Relaxed point defects in Mn6Fe4SiGe5 (P1)

Each is one defect in a periodic cell, named by the atoms that it adds and removes. Nearby atoms may have rearranged, and its site needn't be the most stable one. Unless it was free, the lattice is the bulk crystal's, which may come from another functional.

One interstitial H atom (Fe12Ge15HMn18Si3, net moment 83.6 μB), relaxed in r2SCAN with the lattice free:
49
Lattice="-4.8429 3.5219 -6.1617 -14.5657 -0.0789 -12.3388 -14.5455 10.6052 -6.1261" pbc="T T T"
Mn -26.692 9.672 -20.003
Fe -29.057 11.335 -19.764
Mn -21.766 5.221 -18.53
Mn -24.264 8.844 -18.475
Mn -26.64 12.278 -18.499
Mn -19.39 4.303 -17.08
Mn -24.232 11.398 -17.051
Mn -26.683 9.67 -17.018
Fe -23.033 6.965 -16.484
Fe -20.589 6.973 -16.507
Ge -24.253 9.115 -15.999
Ge -19.413 5.623 -14.772
Ge -21.791 8.4 -14.777
Mn -18.191 3.438 -14.375
Fe -15.748 3.461 -14.358
Mn -23.033 10.555 -14.354
Fe -20.589 10.561 -14.338
Mn -16.998 6.16 -13.861
Mn -21.816 13.24 -13.863
Fe -19.362 7.826 -13.612
Si -14.534 2.76 -12.355
Ge -16.978 4.227 -12.352
Mn -14.563 5.331 -12.32
Mn -16.944 8.772 -12.348
Si -19.386 9.852 -12.327
Mn -19.405 12.432 -12.293
Mn -16.98 6.157 -10.856
Mn -14.524 7.895 -10.886
Fe -10.888 3.462 -10.353
Fe -13.329 3.462 -10.323
Fe -18.173 10.554 -10.283
Fe -15.726 10.551 -10.315
Ge -12.11 1.313 -9.926
Ge -16.947 8.405 -9.908
Ge -14.558 5.597 -9.83
Ge -9.726 2.114 -8.626
Ge -12.072 4.886 -8.617
Ge -14.54 9.213 -8.589
Mn -13.328 7.035 -8.199
Fe -10.886 7.043 -8.179
Fe -9.579 4.308 -7.426
Ge -7.268 0.704 -6.199
Si -9.692 6.352 -6.17
Ge -12.115 7.798 -6.166
H -8.79 3.458 -6.103
Mn -7.259 2.638 -4.687
Ge -4.841 2.096 -3.69
Ge -7.237 4.904 -3.739
Ge -2.363 1.382 -2.47
